Relaxed surfaces of Nb4FeP (P4/mcc)

Miller indices refer to the conventional cell with roughly a = 6.1 Å, c = 5.1 Å. A slab's termination, or an adsorbate's site, needn't be the most stable one. Unless it was free, the lattice is the bulk crystal's, which may come from another functional.

A (100) slab (4 Fe, 16 Nb and 4 P atoms), relaxed in RPBE:
24
Lattice="5.1284 0 0 0 6.1363 0 0 0 27.0527" pbc="T T F"
P 3.846 3.068 7.604
Nb 2.551 1.083 8.589
Nb 0.013 5.053 8.589
Nb 0.071 2.128 9.553
Nb 2.493 4.009 9.553
Fe 3.846 0 10.276
Fe 1.282 0 10.381
Nb 2.593 2.048 11.451
Nb 5.1 4.088 11.451
Nb 0.007 0.969 12.494
Nb 2.557 5.168 12.494
P 1.282 3.068 13.509
P 3.846 3.068 13.543
Nb 2.571 0.969 14.558
Nb 5.122 5.168 14.558
Nb 0.028 2.048 15.601
Nb 2.536 4.088 15.601
Fe 3.846 0 16.672
Fe 1.282 0 16.777
Nb 2.635 2.128 17.5
Nb 5.057 4.009 17.5
Nb 5.115 1.083 18.464
Nb 2.578 5.053 18.464
P 1.282 3.068 19.448

A (100) slab with H added as an adsorbate (4 Fe, 1 H, 16 Nb and 4 P atoms), relaxed in RPBE with the first 17 atoms held:
25
Lattice="5.1284 0 0 0 6.1363 0 0 0 27.0527" pbc="T T F"
P 3.846 3.068 6.354
Nb 2.551 1.083 7.339
Nb 0.013 5.053 7.339
Nb 0.071 2.128 8.303
Nb 2.493 4.009 8.303
Fe 3.846 0 9.026
Fe 1.282 0 9.131
Nb 2.593 2.048 10.201
Nb 5.1 4.088 10.201
Nb 0.007 0.969 11.244
Nb 2.557 5.168 11.244
P 1.282 3.068 12.259
P 3.846 3.068 12.293
Nb 2.571 0.969 13.308
Nb 5.122 5.168 13.308
Nb 0.028 2.048 14.351
Nb 2.536 4.088 14.351
Fe 3.846 0.002 15.362
Fe 1.281 6.133 15.554
Nb 2.642 2.123 16.24
Nb 5.039 4.016 16.24
Nb 5.049 1.02 17.296
Nb 2.63 5.121 17.301
P 1.277 3.07 18.134
H 3.824 0.021 18.463
